Relaxed structures from a DFT study of these cases:
- a regular Si-Si bond with added F near the interface of SiO2 on Si(001) (model 3)
- a regular Si-Si bond near the interface of SiO2 on Si(001) (model 3)

They can include metastable forms and reference structures, such as a clean host or a free molecule. Learned potentials proposed many of the starting structures, and made any amorphous part.

A periodic cell (FH6O69Si133, net moment 1 μB), relaxed in HSE06:
209
Lattice="10.8886 0 0 0 10.8886 0 0.5359 0.1607 30.0152" pbc="T T T"
O 2.84 8.17 0.159
O 8.339 2.689 0.255
Si 4.419 4.101 0.632
Si 1.686 7.08 0.611
Si 3.96 9.29 0.628
Si 1.309 1.266 0.72
Si 7.27 1.543 0.769
Si 9.453 3.755 0.839
Si 7.483 7.364 0.786
Si 9.169 9.086 0.752
Si 2.845 5.399 1.859
Si 5.602 8.19 1.949
Si 2.86 0.011 1.959
Si 5.691 2.743 2.04
Si 8.348 5.499 1.974
Si 0.116 8.186 1.968
Si 8.322 10.829 2.098
Si 0.067 2.6 2.178
Si 4.243 1.37 3.326
Si 1.51 4.071 3.326
Si 4.252 6.741 3.264
Si 1.503 9.539 3.323
Si 7.009 4.122 3.374
Si 9.739 6.771 3.376
Si 6.864 9.549 3.406
Si 9.658 1.242 3.518
Si 2.879 8.13 4.626
Si 2.875 2.722 4.695
Si 8.315 2.717 4.746
Si 0.184 5.417 4.741
Si 5.589 5.418 4.688
Si 8.3 8.149 4.675
Si 5.551 0.026 4.757
Si 0.202 10.82 4.778
Si 6.955 6.773 6.038
Si 1.519 1.358 6.087
Si 6.927 1.388 6.098
Si 4.233 4.08 6.072
Si 9.694 4.053 6.095
Si 1.549 6.802 6.064
Si 4.182 9.509 6.051
Si 9.69 9.47 6.058
Si 5.542 8.102 7.349
Si 8.375 10.912 7.349
Si 2.884 5.445 7.446
Si 8.317 5.426 7.418
Si 0.151 8.126 7.424
Si 2.843 10.863 7.44
Si 0.147 2.696 7.463
Si 5.588 2.748 7.454
Si 7.342 9.115 8.378
Si 4.162 1.413 8.761
Si 9.646 1.352 8.83
Si 1.526 4.06 8.797
Si 6.955 4.099 8.809
Si 9.745 6.708 8.778
Si 4.225 6.819 8.826
Si 1.468 9.515 8.796
F 6.431 10.175 9.68
Si 8.4 8.029 10.13
Si 2.862 2.735 10.193
Si 8.276 2.735 10.194
Si 0.181 5.381 10.168
Si 5.599 5.455 10.172
Si 2.833 8.192 10.172
Si 11.011 10.869 10.172
Si 5.294 0.304 10.435
Si 1.489 1.357 11.525
Si 4.235 4.114 11.548
Si 9.663 4.091 11.55
Si 1.494 6.784 11.522
Si 6.952 6.82 11.532
Si 9.605 9.503 11.485
Si 4.082 9.597 11.615
Si 6.855 1.523 11.661
Si 10.941 8.106 12.827
Si 5.571 8.245 12.81
Si 8.179 10.849 12.802
Si 11.036 2.716 12.864
Si 2.894 5.472 12.897
Si 8.297 5.459 12.923
Si 2.769 10.949 13.018
Si 5.526 2.861 13.069
Si 9.575 1.314 14.062
Si 1.548 4.065 14.222
Si 4.276 6.908 14.203
Si 1.383 9.434 14.171
Si 9.643 6.804 14.318
Si 6.865 9.539 14.261
Si 4.171 1.431 14.405
Si 6.959 4.206 14.394
Si 10.841 10.763 15.408
Si 8.362 2.681 15.528
Si 2.809 8.184 15.525
Si 11.086 5.404 15.572
Si 8.242 8.202 15.637
Si 5.747 5.798 15.68
Si 5.559 10.916 15.678
Si 3.02 2.994 15.769
O 1.028 0.894 16.108
Si 10.093 3.663 16.765
Si 7.241 1.165 16.923
Si 4.192 4.651 16.874
Si 1.77 6.573 16.881
Si 3.992 9.639 16.897
Si 9.363 9.77 16.913
Si 0.795 2.026 17.241
O 2.309 2.619 17.251
Si 6.903 7.156 17.272
O 2.982 5.62 17.429
O 8.302 10.911 17.44
H 3.078 10.57 17.612
O 4.991 4.03 18.146
H 9.676 4.057 18.122
O 6.72 2.021 18.208
O 1.038 7.23 18.176
O 9.949 8.998 18.233
Si 5.37 8.556 18.398
O 11.164 1.249 18.559
Si 6.283 3.421 18.884
O 7.529 4.467 18.905
Si 10.592 7.687 18.946
O 9.543 6.443 18.954
Si 7.97 6.026 19.137
O 5.971 9.835 19.252
O 4.774 7.528 19.54
Si 10.9 1.246 20.147
O 5.816 3.127 20.384
O 11.035 8.135 20.433
O 9.315 1.179 20.517
O 0.65 2.606 20.701
O 7.713 6.311 20.727
Si 5.644 10.404 20.737
O 0.686 10.778 20.736
O 4.658 0.788 20.773
O 3.238 2.945 21.037
Si 4.569 7.669 21.146
Si 4.705 2.337 21.241
O 1.59 4.959 21.422
Si 10.928 9.439 21.382
O 7.033 10.883 21.38
O 3.048 7.25 21.484
Si 8.59 0.243 21.634
Si 1.769 3.341 21.59
O 4.914 9.203 21.551
O 9.35 9.706 21.637
O 5.532 6.695 21.991
Si 7.019 6.103 22.18
Si 2.337 6.071 22.328
O 6.973 4.547 22.641
O 5.213 2.51 22.768
O 0.787 9.167 22.776
O 8.75 0.943 23.069
O 1.506 2.825 23.092
O 3.478 5.247 23.123
O 1.356 6.705 23.432
O 7.746 6.938 23.361
Si 6.202 3.485 23.602
H 1.953 3.239 23.834
Si 0.678 8.072 23.954
O 10.038 7.747 24.266
O 7.211 2.549 24.442
Si 8.092 1.196 24.512
O 5.331 4.334 24.668
Si 3.921 5.104 24.658
Si 8.605 7.207 24.704
O 7.186 10.793 24.929
O 2.741 4.198 25.313
O 4.059 6.553 25.338
O 1.378 8.636 25.274
O 9.318 1.43 25.536
O 8.757 5.812 25.526
O 7.963 8.356 25.655
O 5.45 8.805 25.734
Si 6.891 9.54 25.922
H 2.857 10.595 25.873
O 0.77 2.667 26.171
Si 4.551 7.639 26.431
Si 2.162 9.434 26.437
Si 2.046 3.547 26.618
Si 10.166 2.22 26.652
O 9.375 3.601 26.989
Si 8.992 5.18 26.997
O 3.255 8.383 27.053
O 3.145 2.606 27.328
O 5.329 4.123 27.426
O 6.941 10.164 27.421
O 5.402 6.806 27.539
O 1.642 4.755 27.598
O 1.111 9.952 27.554
O 10.205 6.01 27.707
O 5.386 1.423 27.763
O 7.621 5.36 27.825
O 10.36 1.169 27.875
Si 4.589 2.802 28.019
Si 6.04 5.425 28.103
Si 6.173 0.206 28.498
Si 0.597 5.504 28.569
Si 11.039 10.754 28.576
O 9.943 9.725 29.191
O 1.406 6.693 29.302
O 5.132 10.157 29.307
H 7.731 7.279 29.37
O 7.24 0.898 29.483
O 4.416 3.112 29.598
O 10.926 4.429 29.625
O 5.786 5.337 29.707
H 2.385 2.365 29.752
O 0.972 0.334 29.88

A periodic cell (FH6O69Si133, net moment 1 μB), relaxed in HSE06:
209
Lattice="10.8886 0 0 0 10.8886 0 0.5359 0.1607 30.0152" pbc="T T T"
O 2.822 8.181 0.166
O 8.324 2.698 0.26
Si 4.407 4.113 0.63
Si 1.668 7.091 0.613
Si 3.94 9.304 0.629
Si 1.29 1.273 0.709
Si 9.152 9.098 0.746
Si 7.252 1.557 0.774
Si 9.439 3.766 0.836
Si 7.464 7.376 0.779
Si 2.834 5.411 1.865
Si 2.829 0.022 1.966
Si 8.327 5.512 1.971
Si 0.096 8.198 1.975
Si 5.586 8.203 1.951
Si 5.674 2.765 2.056
Si 8.31 10.841 2.099
Si 0.06 2.613 2.175
Si 4.216 1.381 3.317
Si 1.497 4.083 3.326
Si 4.23 6.763 3.269
Si 1.464 9.561 3.34
Si 6.984 4.163 3.389
Si 9.722 6.772 3.371
Si 6.849 9.565 3.402
Si 9.64 1.267 3.513
Si 2.855 8.15 4.644
Si 5.525 0.041 4.748
Si 2.853 2.728 4.706
Si 0.165 5.421 4.749
Si 5.564 5.464 4.729
Si 8.285 8.152 4.675
Si 8.302 2.75 4.753
Si 0.164 10.848 4.812
Si 1.484 1.39 6.107
Si 6.907 1.401 6.064
Si 4.212 4.09 6.075
Si 9.702 4.051 6.114
Si 1.522 6.809 6.067
Si 6.932 6.824 6.071
Si 4.183 9.515 6.051
Si 9.643 9.482 6.065
Si 8.313 5.449 7.418
Si 0.137 8.153 7.44
Si 5.554 8.176 7.441
Si 2.852 10.892 7.432
Si 8.276 10.886 7.357
Si 10.96 2.643 7.54
Si 5.578 2.75 7.459
Si 2.853 5.442 7.459
Si 4.204 1.38 8.778
Si 1.484 4.056 8.783
Si 6.942 4.133 8.798
Si 4.212 6.812 8.811
Si 9.674 6.786 8.788
Si 1.509 9.521 8.787
Si 6.915 9.554 8.767
Si 9.528 1.242 8.941
F 8.418 0.17 10.017
Si 8.3 8.159 10.116
Si 5.554 0.055 10.155
Si 2.882 2.746 10.167
Si 8.28 2.823 10.216
Si 11.047 5.436 10.153
Si 5.594 5.472 10.18
Si 2.855 8.184 10.181
Si 0.21 10.865 10.197
Si 1.556 1.364 11.519
Si 4.252 4.098 11.534
Si 1.509 6.781 11.518
Si 6.975 6.827 11.523
Si 9.655 9.494 11.499
Si 4.196 9.605 11.512
Si 6.875 1.438 11.559
Si 9.687 4.135 11.55
Si 11.062 2.715 12.848
Si 10.961 8.079 12.844
Si 5.589 8.238 12.81
Si 8.22 10.849 12.817
Si 2.914 5.459 12.889
Si 8.326 5.476 12.935
Si 5.55 2.783 13.004
Si 2.865 10.931 12.963
Si 9.605 1.324 14.062
Si 1.437 9.438 14.124
Si 1.564 4.059 14.215
Si 4.287 6.904 14.195
Si 6.965 4.173 14.339
Si 9.667 6.798 14.347
Si 6.893 9.537 14.258
Si 4.2 1.418 14.397
Si 10.887 10.759 15.379
Si 8.381 2.687 15.518
Si 2.823 8.183 15.519
Si 11.108 5.389 15.584
Si 5.765 5.772 15.648
Si 8.253 8.197 15.648
Si 5.587 10.909 15.68
Si 3.036 2.979 15.76
O 1.061 0.875 16.118
Si 10.108 3.652 16.771
Si 7.273 1.163 16.915
Si 4.215 4.637 16.856
Si 1.793 6.566 16.881
Si 4.01 9.636 16.89
Si 9.399 9.764 16.892
Si 0.814 2.014 17.24
O 2.323 2.621 17.246
Si 6.908 7.135 17.261
O 3.016 5.618 17.417
O 8.355 10.923 17.422
H 3.098 10.562 17.615
O 5.021 4.017 18.126
H 9.706 4.044 18.134
O 6.756 2.012 18.21
O 1.064 7.209 18.185
O 9.995 9 18.215
Si 5.378 8.542 18.388
O 11.189 1.243 18.564
Si 6.308 3.413 18.875
O 7.553 4.46 18.909
Si 10.615 7.685 18.938
O 9.553 6.451 18.95
Si 7.982 6.024 19.13
O 5.988 9.818 19.245
O 4.771 7.524 19.535
Si 10.911 1.243 20.147
O 5.827 3.125 20.374
O 11.047 8.135 20.429
O 9.324 1.177 20.514
O 0.655 2.604 20.707
O 7.719 6.313 20.721
Si 5.653 10.399 20.723
O 0.695 10.778 20.745
O 4.669 0.786 20.755
O 3.247 2.944 21.025
Si 4.569 7.671 21.139
Si 4.714 2.335 21.225
O 1.597 4.958 21.421
Si 10.934 9.436 21.379
O 7.038 10.881 21.372
O 3.048 7.255 21.486
O 4.917 9.204 21.543
Si 8.595 0.239 21.626
Si 1.781 3.34 21.586
O 9.354 9.702 21.631
O 5.532 6.697 21.985
Si 7.02 6.108 22.171
Si 2.338 6.073 22.325
O 6.973 4.553 22.639
O 5.217 2.51 22.756
O 0.784 9.163 22.779
O 8.75 0.936 23.065
O 1.529 2.825 23.091
O 3.481 5.252 23.123
O 1.354 6.701 23.432
O 7.741 6.946 23.357
Si 6.201 3.487 23.592
H 1.978 3.244 23.828
Si 0.674 8.067 23.953
O 10.035 7.742 24.273
O 7.212 2.553 24.433
Si 8.091 1.199 24.504
O 5.328 4.328 24.665
Si 3.924 5.108 24.656
Si 8.596 7.213 24.701
O 7.183 10.802 24.935
O 2.74 4.21 25.316
O 4.065 6.555 25.34
O 1.372 8.631 25.277
O 9.317 1.437 25.528
O 8.737 5.817 25.526
O 7.956 8.363 25.656
O 5.444 8.816 25.737
Si 6.886 9.549 25.924
H 2.847 10.598 25.873
O 0.763 2.679 26.17
Si 4.548 7.647 26.431
Si 2.154 9.434 26.436
Si 10.159 2.229 26.645
Si 2.038 3.56 26.616
O 9.366 3.607 26.988
Si 8.98 5.186 26.995
O 3.249 8.386 27.054
O 3.133 2.617 27.331
O 5.318 4.135 27.428
O 6.928 10.172 27.427
O 5.4 6.818 27.544
O 1.633 4.765 27.6
O 1.102 9.953 27.555
O 10.194 6.019 27.702
O 5.374 1.435 27.762
O 7.614 5.363 27.832
O 10.351 1.175 27.868
Si 4.577 2.814 28.019
Si 6.033 5.435 28.104
Si 6.157 0.217 28.499
Si 0.584 5.514 28.565
Si 11.025 10.758 28.569
O 9.926 9.731 29.185
O 1.388 6.702 29.306
O 5.11 10.174 29.311
H 7.713 7.296 29.363
O 7.216 0.912 29.493
O 4.404 3.123 29.6
O 10.908 4.441 29.622
H 2.371 2.364 29.736
O 5.776 5.347 29.709
O 0.949 0.339 29.88

A periodic cell (FH6O69Si133, charge +1), relaxed in r2SCAN:
209
Lattice="10.8886 0 0 0 10.8886 0 0.5359 0.1607 30.0152" pbc="T T T"
O 2.808 8.174 0.135
O 8.32 2.682 0.236
Si 1.654 7.091 0.605
Si 3.928 9.298 0.598
Si 1.275 1.262 0.707
Si 4.384 4.084 0.651
Si 7.444 7.349 0.739
Si 9.129 9.066 0.723
Si 7.245 1.548 0.772
Si 9.435 3.745 0.828
Si 2.799 5.388 1.838
Si 2.829 0.011 1.943
Si 8.314 5.491 1.938
Si 5.569 8.182 1.907
Si 0.079 8.187 1.956
Si 5.669 2.744 2.052
Si 8.293 10.812 2.073
Si 0.042 2.591 2.169
Si 4.213 6.736 3.228
Si 4.221 1.352 3.306
Si 1.478 4.06 3.305
Si 9.703 6.756 3.348
Si 1.453 9.544 3.317
Si 6.983 4.137 3.374
Si 6.83 9.529 3.377
Si 9.625 1.227 3.492
Si 2.841 8.119 4.596
Si 2.845 2.703 4.66
Si 8.283 2.697 4.722
Si 0.144 5.397 4.708
Si 5.546 5.436 4.679
Si 8.261 8.122 4.653
Si 5.519 10.887 4.732
Si 0.139 10.81 4.785
Si 4.202 4.06 6.027
Si 1.506 6.78 6.02
Si 6.909 6.775 6.044
Si 4.161 9.473 6.023
Si 1.494 1.338 6.053
Si 6.904 1.349 6.066
Si 9.666 4.03 6.061
Si 9.619 9.448 6.056
Si 5.547 2.706 7.399
Si 11.011 2.668 7.419
Si 2.848 5.417 7.388
Si 8.272 5.384 7.381
Si 5.537 8.133 7.392
Si 10.996 8.098 7.383
Si 2.822 10.836 7.392
Si 8.273 10.841 7.389
Si 4.19 1.325 8.717
Si 1.493 4.042 8.738
Si 9.638 6.734 8.727
Si 1.444 9.479 8.741
Si 6.907 9.485 8.742
Si 9.636 1.293 8.763
Si 6.925 4.03 8.768
Si 4.188 6.772 8.775
Si 8.267 2.632 10.126
Si 2.847 2.674 10.085
Si 5.569 5.402 10.108
Si 10.994 5.375 10.07
Si 2.79 8.137 10.116
Si 8.269 8.088 10.069
Si 10.986 10.815 10.125
Si 5.546 10.871 10.061
Si 1.489 1.308 11.435
Si 4.221 4.019 11.445
Si 9.665 4.001 11.43
Si 1.419 6.735 11.449
Si 4.173 9.553 11.408
Si 6.88 1.272 11.494
Si 6.933 6.75 11.472
Si 9.606 9.424 11.451
Si 2.839 5.39 12.742
Si 5.53 8.19 12.713
Si 11.036 2.656 12.784
Si 8.303 5.326 12.793
Si 10.903 8.036 12.838
Si 8.199 10.711 12.814
Si 2.865 10.907 12.83
Si 5.549 2.671 12.858
Si 9.572 1.27 14.012
Si 4.196 6.814 14.017
Si 1.507 9.407 14.026
Si 1.531 4.035 14.126
Si 6.942 4.018 14.201
Si 4.191 1.383 14.293
Si 9.547 6.656 14.272
Si 6.817 9.395 14.265
Si 10.942 10.722 15.21
Si 5.849 5.794 15.333
Si 2.847 8.124 15.439
Si 8.333 2.577 15.5
Si 11.053 5.329 15.512
Si 7.622 7.464 15.483
Si 3.098 3.047 15.618
Si 5.522 10.855 15.619
F 9.972 9.641 16.058
O 0.799 0.593 16.426
Si 10.077 3.575 16.702
Si 4.263 4.796 16.786
Si 1.705 6.588 16.771
Si 7.124 1.124 16.92
Si 4.124 9.454 16.878
O 2.353 2.526 17.021
Si 0.833 2.002 17.248
O 2.977 5.688 17.337
O 8.056 10.773 17.543
H 3.197 10.282 17.706
Si 7.635 7.612 17.82
O 0.861 7.321 17.996
H 9.634 3.955 18.054
O 4.997 4.173 18.093
Si 9.482 10.226 18.117
O 6.598 2.053 18.159
O 9.193 8.436 18.308
Si 5.595 8.639 18.519
O 0.538 1.632 18.778
Si 6.199 3.445 18.881
O 7.495 4.434 18.974
Si 10.507 7.478 18.994
O 9.761 6.069 19.238
O 5.855 10.048 19.32
Si 8.117 5.878 19.358
O 4.981 7.569 19.612
Si 10.898 1.416 20.278
O 10.999 8.277 20.29
O 5.676 3.143 20.359
O 9.27 1.291 20.488
Si 5.569 10.522 20.846
O 0.636 10.899 20.817
O 4.509 0.835 20.927
O 7.851 6.224 20.91
O 0.475 2.736 21.042
O 3.122 3.017 21.088
Si 4.675 7.697 21.212
Si 4.588 2.409 21.305
Si 10.846 9.521 21.335
O 6.967 0.193 21.418
O 1.564 5.071 21.547
O 3.141 7.268 21.483
O 9.243 9.77 21.488
Si 8.546 0.349 21.619
O 4.981 9.236 21.64
Si 1.712 3.453 21.772
O 5.612 6.716 22.074
Si 7.076 6.093 22.329
Si 2.415 6.147 22.403
O 0.636 9.157 22.73
O 5.147 2.602 22.808
O 7.01 4.534 22.752
O 8.809 0.955 23.079
O 3.543 5.274 23.169
O 1.571 2.947 23.286
O 1.502 6.84 23.526
O 7.796 6.975 23.468
Si 6.192 3.479 23.68
H 2.065 3.361 24.003
Si 0.702 8.156 23.995
O 10.117 7.708 24.417
Si 8.121 1.167 24.528
O 7.176 2.479 24.468
Si 3.953 5.125 24.721
O 5.36 4.345 24.761
Si 8.658 7.198 24.82
O 7.252 10.729 24.907
O 1.435 8.882 25.212
O 2.76 4.226 25.361
O 4.075 6.58 25.379
O 9.333 1.424 25.557
O 8.745 5.765 25.572
O 8.013 8.335 25.779
O 5.483 8.809 25.75
Si 6.929 9.528 25.958
H 2.952 10.722 26.026
O 0.75 2.699 26.199
Si 4.561 7.673 26.469
Si 2.208 9.54 26.471
Si 10.157 2.221 26.689
Si 2.031 3.567 26.652
O 9.336 3.575 27.052
Si 8.958 5.152 27.056
O 3.253 8.424 27.055
O 3.11 2.6 27.355
O 6.954 10.198 27.433
O 5.254 4.164 27.455
O 1.639 4.793 27.611
O 5.394 6.846 27.596
O 1.12 9.978 27.585
O 5.378 1.448 27.732
O 10.163 6.006 27.75
O 10.351 1.176 27.914
O 7.58 5.337 27.866
Si 4.56 2.808 28.031
Si 6.001 5.442 28.143
Si 6.144 0.227 28.489
Si 0.576 5.514 28.586
Si 11.014 10.746 28.599
O 9.906 9.699 29.16
O 1.359 6.728 29.3
H 7.695 7.284 29.32
O 5.079 10.172 29.267
O 7.193 0.911 29.495
O 4.404 3.077 29.621
O 10.938 4.409 29.63
H 2.313 2.334 29.691
O 5.75 5.339 29.746
O 0.909 0.296 29.94

A periodic cell (FH6O69Si133, charge +1), relaxed in r2SCAN:
209
Lattice="10.8886 0 0 0 10.8886 0 0.5359 0.1607 30.0152" pbc="T T T"
O 2.784 8.229 0.128
O 8.276 2.743 0.234
Si 4.352 4.09 0.614
Si 1.636 7.133 0.578
Si 3.905 9.348 0.597
Si 1.245 1.3 0.665
Si 9.11 9.094 0.725
Si 7.222 1.585 0.758
Si 9.375 3.813 0.843
Si 7.406 7.403 0.751
Si 2.783 5.431 1.806
Si 2.797 0.071 1.929
Si 0.059 8.221 1.946
Si 5.539 8.245 1.918
Si 5.627 2.769 2.035
Si 8.261 5.551 1.961
Si 10.904 2.646 2.135
Si 8.28 10.864 2.057
Si 4.174 6.795 3.216
Si 4.181 1.408 3.305
Si 1.446 4.125 3.28
Si 9.671 6.82 3.35
Si 1.414 9.605 3.3
Si 6.917 4.193 3.365
Si 6.806 9.608 3.371
Si 9.595 1.299 3.473
Si 2.814 2.781 4.647
Si 2.808 8.191 4.584
Si 8.244 8.214 4.647
Si 5.493 0.076 4.732
Si 8.248 2.775 4.705
Si 0.121 5.467 4.7
Si 5.502 5.509 4.678
Si 0.104 10.886 4.766
Si 1.454 1.421 6.029
Si 4.156 4.143 6.031
Si 9.627 4.116 6.046
Si 1.473 6.864 6.017
Si 6.881 6.87 6.014
Si 4.127 9.554 6.011
Si 6.872 1.443 6.064
Si 9.589 9.549 6.065
Si 2.783 0.043 7.37
Si 8.245 0.067 7.402
Si 5.517 2.805 7.402
Si 10.979 2.759 7.399
Si 2.814 5.511 7.396
Si 8.241 5.499 7.356
Si 5.521 8.23 7.37
Si 10.976 8.202 7.385
Si 4.136 1.423 8.7
Si 1.44 4.136 8.733
Si 9.597 6.85 8.714
Si 1.429 9.583 8.749
Si 6.864 9.599 8.737
Si 9.61 1.423 8.776
Si 6.888 4.172 8.751
Si 4.185 6.876 8.754
Si 5.482 0.091 10.053
Si 2.812 2.783 10.079
Si 8.25 2.824 10.11
Si 5.543 5.528 10.129
Si 10.951 5.494 10.055
Si 2.824 8.248 10.1
Si 8.229 8.21 10.061
Si 10.962 10.93 10.126
Si 1.468 1.421 11.442
Si 6.8 1.478 11.39
Si 4.165 4.148 11.449
Si 1.45 6.832 11.379
Si 9.567 9.543 11.441
Si 9.604 4.206 11.479
Si 6.903 6.899 11.498
Si 4.171 9.644 11.467
Si 8.122 0.068 12.668
Si 11.016 2.826 12.741
Si 10.978 8.143 12.732
Si 5.519 2.837 12.847
Si 2.803 5.51 12.776
Si 5.546 8.301 12.825
Si 2.837 0.12 12.858
Si 8.263 5.567 12.901
Si 9.499 1.475 13.89
Si 1.434 9.529 14.039
Si 4.13 6.947 14.097
Si 1.482 4.136 14.156
Si 6.852 4.222 14.232
Si 6.851 9.695 14.235
Si 4.203 1.485 14.264
Si 9.711 6.865 14.275
Si 10.388 10.477 14.872
Si 8.228 2.705 15.413
Si 5.529 5.722 15.52
Si 2.701 8.205 15.477
Si 8.674 8.662 15.451
Si 2.82 2.831 15.614
Si 10.994 5.361 15.599
Si 5.486 0.113 15.69
O 1.815 1.766 16.456
O 10.567 10.941 16.613
Si 9.933 3.557 16.739
Si 6.873 7.298 16.72
Si 3.906 9.653 16.833
Si 3.972 4.574 16.9
Si 1.629 6.614 16.868
Si 7.139 1.311 16.954
Si 0.354 1.609 17.133
Si 9.266 9.95 17.308
O 2.797 5.6 17.424
O 8.185 0.216 17.649
H 2.997 10.539 17.615
O 6.754 2.363 18.141
H 9.493 3.908 18.11
O 0.928 7.381 18.13
O 4.834 4.137 18.214
Si 5.354 8.499 18.209
O 9.832 9.114 18.564
O 0.42 1.206 18.675
Si 6.205 3.669 18.929
O 7.311 4.898 18.969
O 5.971 9.793 19.041
O 9.598 6.451 19.141
Si 10.592 7.751 19.105
O 4.737 7.473 19.34
F 7.379 7.451 19.609
Si 8.148 6.059 19.751
Si 11.004 1.232 20.259
O 5.848 3.217 20.424
O 9.407 1.155 20.541
O 4.79 0.76 20.609
O 11.151 8.15 20.563
Si 5.734 10.335 20.558
O 0.713 2.617 20.773
O 0.793 10.787 20.898
Si 4.705 7.573 20.971
O 3.308 2.849 21.05
Si 4.792 2.266 21.22
O 7.139 10.787 21.173
O 8.227 5.769 21.323
O 1.732 4.934 21.433
O 3.206 7.196 21.443
O 5.062 9.106 21.382
Si 11.016 9.45 21.54
Si 8.625 0.23 21.633
Si 1.873 3.319 21.643
O 5.751 6.548 21.667
O 9.434 9.721 21.761
Si 2.476 6.059 22.326
Si 7.041 5.939 22.435
O 5.293 2.28 22.756
O 8.616 1.011 23.033
O 6.784 4.468 23.017
O 0.819 9.146 22.954
O 1.634 2.814 23.149
O 3.626 5.261 23.145
O 1.468 6.683 23.413
O 7.506 6.948 23.606
Si 6.057 3.26 23.799
H 1.867 3.351 23.915
Si 0.658 7.938 24.023
O 10.002 7.526 24.171
Si 8.087 1.116 24.552
O 7.096 2.386 24.662
Si 3.861 5.03 24.721
O 5.016 3.919 24.836
Si 8.583 7.126 24.808
O 7.301 10.633 24.922
O 2.495 4.378 25.31
O 4.215 6.443 25.396
O 1.234 8.393 25.447
O 9.368 1.382 25.498
O 8.697 5.689 25.555
H 2.748 10.415 25.723
O 8.099 8.29 25.835
O 5.542 8.728 25.755
Si 6.977 9.458 25.992
O 0.75 2.667 26.213
Si 4.628 7.587 26.468
Si 2.129 9.302 26.451
Si 2.011 3.576 26.635
Si 10.156 2.17 26.665
O 9.329 3.517 27.045
Si 8.997 5.107 27.035
O 3.298 8.316 27.037
O 3.217 2.657 27.173
O 5.414 4.153 27.451
O 6.962 10.164 27.452
O 10.261 5.968 27.606
O 5.477 6.827 27.626
O 1.172 9.91 27.611
O 5.398 1.443 27.708
O 1.692 4.69 27.747
O 10.353 1.103 27.869
O 7.692 5.357 27.947
Si 4.615 2.832 27.96
Si 6.102 5.435 28.177
Si 6.152 0.229 28.479
Si 0.595 5.528 28.575
Si 11.034 10.698 28.582
O 9.913 9.671 29.152
O 1.36 6.775 29.255
H 7.658 7.349 29.331
O 5.071 10.204 29.268
O 7.198 0.931 29.48
O 4.36 3.125 29.541
H 2.269 2.349 29.619
O 10.848 4.529 29.656
O 5.793 5.331 29.769
O 0.902 0.297 29.924
